Relaxed structures from a DFT study of HNMe2 adsorbed on bare Mo(110)

They can include metastable forms and reference structures, such as a clean host or a free molecule. Learned potentials proposed many of the starting structures, and made any amorphous part.

A slab (C2H7Mo64N), relaxed in r2SCAN+rVV10 with the first 32 atoms held:
74
Lattice="10.8912 0 0 -3.6304 10.2683 0 0 0 28" pbc="T T F"
Mo 0.908 1.284 5
Mo 3.63 1.284 5
Mo 6.353 1.284 5
Mo 9.076 1.284 5
Mo 0 3.851 5
Mo 2.723 3.851 5
Mo 5.446 3.851 5
Mo 8.168 3.851 5
Mo -0.908 6.418 5
Mo 1.815 6.418 5
Mo 4.538 6.418 5
Mo 7.261 6.418 5
Mo -1.815 8.985 5
Mo 0.908 8.985 5
Mo 3.63 8.985 5
Mo 6.353 8.985 5
Mo 0 0 7.223
Mo 2.723 0 7.223
Mo 5.446 0 7.223
Mo 8.168 0 7.223
Mo -0.908 2.567 7.223
Mo 1.815 2.567 7.223
Mo 4.538 2.567 7.223
Mo 7.261 2.567 7.223
Mo -1.815 5.134 7.223
Mo 0.908 5.134 7.223
Mo 3.63 5.134 7.223
Mo 6.353 5.134 7.223
Mo -2.723 7.701 7.223
Mo 0 7.701 7.223
Mo 2.723 7.701 7.223
Mo 5.446 7.701 7.223
Mo 8.169 3.849 9.449
Mo 2.721 3.85 9.447
Mo -0.908 6.419 9.449
Mo 4.538 6.419 9.448
Mo 0.907 8.984 9.449
Mo 0.909 1.286 9.456
Mo 3.631 1.281 9.454
Mo 6.354 1.285 9.451
Mo 9.076 1.282 9.455
Mo -0.003 3.852 9.454
Mo 5.428 3.861 9.462
Mo 1.832 6.406 9.459
Mo 7.264 6.418 9.453
Mo -1.815 8.987 9.455
Mo 3.629 8.986 9.455
Mo 6.353 8.983 9.456
Mo 5.446 -0.001 11.585
Mo 8.167 0.004 11.592
Mo 1.8 2.554 11.574
Mo 4.541 2.558 11.573
Mo 7.265 2.567 11.588
Mo 9.976 2.568 11.592
Mo -1.814 5.134 11.589
Mo 0.904 5.124 11.57
Mo 6.371 5.145 11.56
Mo -2.72 7.703 11.594
Mo -0.003 7.702 11.581
Mo 2.728 7.709 11.572
Mo 5.459 7.713 11.58
Mo -3.63 10.265 11.592
Mo -0.908 10.264 11.59
Mo 3.616 5.138 11.725
N 3.73 5.127 14.046
H 4.654 5.548 14.138
H 4.556 3.195 14.252
H 2.85 7.023 14.345
H 2.809 3.31 14.563
H 1.76 5.644 14.573
C 3.769 3.808 14.703
C 2.774 6.008 14.744
H 3.974 3.911 15.775
H 2.979 6.026 15.82

A slab (C2H7Mo64N), relaxed in r2SCAN+rVV10 with the first 32 atoms held:
74
Lattice="10.8912 0 0 -3.6304 10.2683 0 0 0 28" pbc="T T F"
Mo 0.908 1.284 5
Mo 3.63 1.284 5
Mo 6.353 1.284 5
Mo 9.076 1.284 5
Mo 0 3.851 5
Mo 2.723 3.851 5
Mo 5.446 3.851 5
Mo 8.168 3.851 5
Mo -0.908 6.418 5
Mo 1.815 6.418 5
Mo 4.538 6.418 5
Mo 7.261 6.418 5
Mo -1.815 8.985 5
Mo 0.908 8.985 5
Mo 3.63 8.985 5
Mo 6.353 8.985 5
Mo 0 0 7.223
Mo 2.723 0 7.223
Mo 5.446 0 7.223
Mo 8.168 0 7.223
Mo -0.908 2.567 7.223
Mo 1.815 2.567 7.223
Mo 4.538 2.567 7.223
Mo 7.261 2.567 7.223
Mo -1.815 5.134 7.223
Mo 0.908 5.134 7.223
Mo 3.63 5.134 7.223
Mo 6.353 5.134 7.223
Mo -2.723 7.701 7.223
Mo 0 7.701 7.223
Mo 2.723 7.701 7.223
Mo 5.446 7.701 7.223
Mo -0.001 3.85 9.446
Mo 5.447 3.849 9.449
Mo 1.816 6.418 9.448
Mo 7.26 6.419 9.449
Mo -1.815 8.984 9.449
Mo 0.908 1.281 9.453
Mo 3.631 1.285 9.451
Mo 6.352 1.282 9.456
Mo 9.078 1.286 9.457
Mo 2.705 3.861 9.461
Mo 8.166 3.852 9.454
Mo -0.89 6.406 9.46
Mo 4.542 6.418 9.452
Mo 0.906 8.986 9.456
Mo 3.63 8.983 9.456
Mo 6.354 8.987 9.455
Mo 2.722 0.001 11.585
Mo 5.444 0.005 11.592
Mo 1.817 2.559 11.57
Mo 4.541 2.567 11.59
Mo 7.253 2.569 11.592
Mo 9.97 2.555 11.575
Mo 3.647 5.144 11.561
Mo 6.354 5.134 11.589
Mo 9.071 5.124 11.568
Mo 0.004 7.71 11.574
Mo 2.739 7.713 11.577
Mo 5.449 7.702 11.593
Mo 8.164 7.701 11.582
Mo -3.629 10.264 11.589
Mo 4.538 10.266 11.592
Mo 0.896 5.136 11.725
N 0.997 5.159 14.046
H 1.976 5.434 14.132
H 1.525 3.134 14.318
H 0.418 7.176 14.281
H -0.188 3.51 14.587
H -0.867 5.985 14.568
C 0.832 3.867 14.737
C 0.193 6.198 14.718
H 1.028 3.972 15.811
H 0.413 6.227 15.791

A slab (C2H7Mo64N), relaxed in r2SCAN+rVV10 with the first 32 atoms held:
74
Lattice="10.8912 0 0 -3.6304 10.2683 0 0 0 28" pbc="T T F"
Mo 0.908 1.284 5
Mo 3.63 1.284 5
Mo 6.353 1.284 5
Mo 9.076 1.284 5
Mo 0 3.851 5
Mo 2.723 3.851 5
Mo 5.446 3.851 5
Mo 8.168 3.851 5
Mo -0.908 6.418 5
Mo 1.815 6.418 5
Mo 4.538 6.418 5
Mo 7.261 6.418 5
Mo -1.815 8.985 5
Mo 0.908 8.985 5
Mo 3.63 8.985 5
Mo 6.353 8.985 5
Mo 0 0 7.223
Mo 2.723 0 7.223
Mo 5.446 0 7.223
Mo 8.168 0 7.223
Mo -0.908 2.567 7.223
Mo 1.815 2.567 7.223
Mo 4.538 2.567 7.223
Mo 7.261 2.567 7.223
Mo -1.815 5.134 7.223
Mo 0.908 5.134 7.223
Mo 3.63 5.134 7.223
Mo 6.353 5.134 7.223
Mo -2.723 7.701 7.223
Mo 0 7.701 7.223
Mo 2.723 7.701 7.223
Mo 5.446 7.701 7.223
Mo 6.354 1.284 9.449
Mo 2.722 3.849 9.448
Mo 8.169 3.849 9.449
Mo -0.909 6.419 9.449
Mo 4.539 6.418 9.447
Mo 0.908 1.285 9.456
Mo 3.631 1.283 9.455
Mo 9.075 1.281 9.455
Mo -0.004 3.85 9.453
Mo 5.428 3.862 9.459
Mo 1.833 6.407 9.462
Mo 7.263 6.416 9.453
Mo -1.815 8.986 9.455
Mo 0.907 8.983 9.451
Mo 3.63 8.987 9.454
Mo 6.352 8.982 9.456
Mo 0 0.003 11.592
Mo 5.446 0 11.585
Mo 8.168 0.005 11.59
Mo 1.801 2.555 11.58
Mo 4.533 2.56 11.573
Mo 7.264 2.567 11.582
Mo 9.981 2.566 11.594
Mo 0.89 5.123 11.56
Mo 6.356 5.144 11.57
Mo 9.075 5.134 11.589
Mo -2.715 7.7 11.592
Mo -0.004 7.701 11.588
Mo 2.719 7.711 11.572
Mo 5.461 7.714 11.573
Mo -0.906 10.264 11.592
Mo 3.645 5.131 11.725
N 3.523 5.15 14.045
H 2.585 4.761 14.135
H 2.758 7.107 14.249
H 4.338 3.227 14.348
H 5.472 4.568 14.584
H 4.501 6.938 14.557
C 4.445 4.237 14.748
C 3.526 6.471 14.7
H 4.233 4.225 15.823
H 3.321 6.375 15.773

A slab (C2H7Mo64N), relaxed in r2SCAN+rVV10 with the first 32 atoms held:
74
Lattice="10.8912 0 0 -3.6304 10.2683 0 0 0 28" pbc="T T F"
Mo 0.908 1.284 5
Mo 3.63 1.284 5
Mo 6.353 1.284 5
Mo 9.076 1.284 5
Mo 0 3.851 5
Mo 2.723 3.851 5
Mo 5.446 3.851 5
Mo 8.168 3.851 5
Mo -0.908 6.418 5
Mo 1.815 6.418 5
Mo 4.538 6.418 5
Mo 7.261 6.418 5
Mo -1.815 8.985 5
Mo 0.908 8.985 5
Mo 3.63 8.985 5
Mo 6.353 8.985 5
Mo 0 0 7.223
Mo 2.723 0 7.223
Mo 5.446 0 7.223
Mo 8.168 0 7.223
Mo -0.908 2.567 7.223
Mo 1.815 2.567 7.223
Mo 4.538 2.567 7.223
Mo 7.261 2.567 7.223
Mo -1.815 5.134 7.223
Mo 0.908 5.134 7.223
Mo 3.63 5.134 7.223
Mo 6.353 5.134 7.223
Mo -2.723 7.701 7.223
Mo 0 7.701 7.223
Mo 2.723 7.701 7.223
Mo 5.446 7.701 7.223
Mo 3.631 1.28 9.45
Mo 6.354 1.284 9.449
Mo 8.168 3.849 9.449
Mo 2.723 3.85 9.448
Mo -0.907 6.418 9.449
Mo 4.538 6.417 9.448
Mo 7.265 6.418 9.45
Mo 0.907 8.984 9.449
Mo 0.909 1.286 9.457
Mo 9.075 1.284 9.457
Mo -0.004 3.851 9.454
Mo 5.43 3.862 9.459
Mo 1.832 6.406 9.464
Mo -1.815 8.985 9.454
Mo 3.628 8.988 9.453
Mo 6.352 8.983 9.457
Mo -0.001 0.001 11.592
Mo 5.445 0.002 11.588
Mo 8.166 0.006 11.589
Mo 1.812 2.553 11.575
Mo 4.536 2.557 11.567
Mo 7.258 2.569 11.591
Mo 9.977 2.567 11.589
Mo 0.895 5.131 11.569
Mo 6.362 5.14 11.567
Mo 9.074 5.134 11.588
Mo -2.717 7.699 11.59
Mo -0.006 7.705 11.589
Mo 2.721 7.714 11.569
Mo 5.457 7.709 11.575
Mo -0.903 10.264 11.59
Mo 3.631 5.134 11.729
N 3.6 5.159 14.06
H 4.424 4.574 14.203
H 2.37 3.469 14.347
H 4.789 6.878 14.343
H 1.54 5.035 14.468
H 3.038 7.145 14.465
C 2.458 4.492 14.714
C 3.852 6.458 14.711
H 2.583 4.483 15.802
H 3.903 6.345 15.8

A slab (C2H7Mo64N), relaxed in rev-vdW-DF2 with the first 32 atoms held:
74
Lattice="10.9054 0 0 -3.6351 10.2817 0 0 0 28.0364" pbc="T T F"
Mo 0.909 1.286 5.007
Mo 3.635 1.286 5.007
Mo 6.361 1.286 5.007
Mo 9.088 1.286 5.007
Mo 0 3.856 5.007
Mo 2.727 3.856 5.007
Mo 5.453 3.856 5.007
Mo 8.179 3.856 5.007
Mo -0.909 6.426 5.007
Mo 1.817 6.426 5.007
Mo 4.544 6.426 5.007
Mo 7.27 6.426 5.007
Mo -1.817 8.997 5.007
Mo 0.909 8.997 5.007
Mo 3.635 8.997 5.007
Mo 6.361 8.997 5.007
Mo 0 0 7.232
Mo 2.727 0 7.232
Mo 5.453 0 7.232
Mo 8.179 0 7.232
Mo -0.909 2.57 7.232
Mo 1.817 2.57 7.232
Mo 4.544 2.57 7.232
Mo 7.27 2.57 7.232
Mo -1.817 5.141 7.232
Mo 0.909 5.141 7.232
Mo 3.635 5.141 7.232
Mo 6.361 5.141 7.232
Mo -2.727 7.711 7.232
Mo 0 7.711 7.232
Mo 2.727 7.711 7.232
Mo 5.453 7.711 7.232
Mo 0.909 1.288 9.465
Mo 3.635 1.283 9.465
Mo 6.362 1.286 9.46
Mo 9.088 1.283 9.466
Mo -0.004 3.854 9.463
Mo 2.726 3.855 9.46
Mo 5.435 3.868 9.47
Mo 8.179 3.854 9.46
Mo -0.91 6.428 9.459
Mo 1.836 6.415 9.473
Mo 4.545 6.425 9.458
Mo 7.273 6.425 9.464
Mo -1.818 8.998 9.465
Mo 0.908 8.995 9.461
Mo 3.635 9 9.465
Mo 6.36 8.994 9.466
Mo 0 0.003 11.605
Mo 5.452 0.002 11.599
Mo 8.179 0.004 11.603
Mo 1.805 2.56 11.597
Mo 4.536 2.563 11.584
Mo 7.273 2.57 11.594
Mo 9.994 2.569 11.606
Mo 0.892 5.128 11.573
Mo 9.086 5.141 11.602
Mo 6.363 5.152 11.584
Mo -2.719 7.71 11.605
Mo -0.005 7.711 11.599
Mo 2.724 7.721 11.582
Mo 5.468 7.726 11.589
Mo -0.907 10.279 11.605
Mo 3.651 5.137 11.741
H 2.617 4.662 14.145
N 3.521 5.151 14.068
H 2.553 7.029 14.248
H 4.525 3.31 14.384
H 5.529 4.767 14.61
H 4.313 7.039 14.587
C 3.381 6.472 14.718
C 4.531 4.336 14.78
H 3.169 6.361 15.796
H 4.322 4.314 15.864

A slab (C2H7Mo64N), relaxed in vdW-DF2 with the first 32 atoms held:
74
Lattice="11.1831 0 0 -3.7277 10.5435 0 0 0 28.7504" pbc="T T F"
Mo 0.932 1.318 5.134
Mo 3.727 1.318 5.134
Mo 6.523 1.318 5.134
Mo 9.319 1.318 5.134
Mo 0 3.954 5.134
Mo 2.796 3.954 5.134
Mo 5.592 3.954 5.134
Mo 8.387 3.954 5.134
Mo -0.932 6.59 5.134
Mo 1.864 6.59 5.134
Mo 4.66 6.59 5.134
Mo 7.456 6.59 5.134
Mo -1.864 9.226 5.134
Mo 0.932 9.226 5.134
Mo 3.727 9.226 5.134
Mo 6.523 9.226 5.134
Mo 0 0 7.417
Mo 2.796 0 7.417
Mo 5.592 0 7.417
Mo 8.387 0 7.417
Mo -0.932 2.636 7.417
Mo 1.864 2.636 7.417
Mo 4.66 2.636 7.417
Mo 7.456 2.636 7.417
Mo -1.864 5.272 7.417
Mo 0.932 5.272 7.417
Mo 3.727 5.272 7.417
Mo 6.523 5.272 7.417
Mo -2.796 7.907 7.417
Mo 0 7.907 7.417
Mo 2.796 7.907 7.417
Mo 5.592 7.907 7.417
Mo 0.933 1.321 9.709
Mo 3.728 1.315 9.709
Mo 6.525 1.318 9.704
Mo 9.319 1.316 9.71
Mo -0.005 3.953 9.708
Mo 2.797 3.956 9.707
Mo 5.571 3.969 9.717
Mo 8.388 3.952 9.705
Mo -0.933 6.592 9.704
Mo 1.886 6.575 9.719
Mo 4.66 6.588 9.704
Mo 7.459 6.589 9.708
Mo -1.864 9.226 9.71
Mo 0.93 9.225 9.704
Mo 3.727 9.229 9.708
Mo 6.522 9.223 9.71
Mo 0 0.003 11.902
Mo 5.591 0 11.896
Mo 8.387 0.004 11.899
Mo 1.85 2.624 11.893
Mo 4.651 2.624 11.876
Mo 7.459 2.635 11.892
Mo 10.248 2.634 11.902
Mo -1.865 5.271 11.9
Mo 0.915 5.258 11.871
Mo 6.525 5.285 11.879
Mo -2.789 7.906 11.901
Mo -0.004 7.908 11.897
Mo 2.796 7.918 11.871
Mo 5.606 7.923 11.887
Mo -0.931 10.539 11.9
Mo 3.744 5.267 12.064
N 3.61 5.242 14.508
H 2.685 4.814 14.582
H 4.51 3.335 14.799
H 2.759 7.176 14.756
H 5.584 4.716 15.085
H 4.501 7.078 15.087
C 4.571 4.338 15.222
C 3.545 6.568 15.205
H 4.34 4.295 16.292
H 3.333 6.436 16.272
